Computed properties of V11Mn (Immm)

V11Mn was modelled from V11Co (Immm; itself a constructed crystal) by replacing Co by Mn.

The geometry is from r2SCAN (our DFT code, 500 eV cutoff) under symmetry constraints. Single-point runs followed with the hybrid HSE06 (our DFT code). Values from PBEsol (our DFT code) and the machine-learned potential PET-OMat-S follow a separate relaxation.

Computing times, on virtual CPUs of a shared AMD EPYC server
Method | k-points | One run
r2SCAN (our DFT code) | 8×8×8 | 2.3 min on 1 CPU
r2SCAN (VASP) | 8×8×8 | not given
PBEsol (our DFT code) | 8×8×8 | 85 s on 1 CPU
r2SCAN+rVV10 (our DFT code) | 8×8×8 | 96 s on 1 CPU
HSE06 (our DFT code) | 8×8×8 | 72 s on 16 CPUs
PET-OMat-S | n/a | under 1 s on 1 CPU
One run is the wall time to compute the 12-atom cell from scratch, at fixed geometry with those k-points, plus any analysis of its bands, orbitals and charges, which differs between methods.

The properties listed below are for a state with no moment on Mn. The formation energy's elemental references include antiferromagnetic fcc Mn. HSE06 tends to make a metal's bands too wide and its moments too large, so a GGA is often nearer to measurement. The density of states is a broadened average over interpolated bands, and can be 20% or more from the value at the Fermi level itself.

data_V11Mn
_symmetry_space_group_name_H-M 'Immm'
_symmetry_Int_Tables_number 71
_cell_length_a 4.175
_cell_length_b 5.929
_cell_length_c 12.556
_cell_angle_alpha 90
_cell_angle_beta 90
_cell_angle_gamma 90
loop_
_atom_site_label
_atom_site_fract_x
_atom_site_fract_y
_atom_site_fract_z
V1 0 0 0
V2 0 0.2415 0.5
V3 0 0 0.3303
V4 0.5 0 0.1649
V5 0 0.2544 0.1622
Mn1 0 0.5 0

Property | r2SCAN | HSE06 | PBEsol | PET-OMat-S
Formation energy (eV/atom) | −0.027 | n/a | −0.063 | −0.056
Volume per atom (Å³) | 12.95 | n/a | 12.65 | 13.14
Bulk modulus (GPa) | n/a | n/a | 206 | 179
Density of states within 0.4 eV of E_F (states/eV per atom) | 1.39 | 1.12 | 1.42 | n/a
Shear modulus (GPa) | n/a | n/a | 41 | 20
Debye temperature from elasticity (K) | n/a | n/a | 358 | 251
Highest phonon at Γ (cm⁻¹) | n/a | n/a | 290 | 279

It has no band gap in r2SCAN, and the states at the Fermi level are mainly V d. It has none in HSE06 either.

At 0 K, PBEsol finds no imaginary vibration at the zone centre.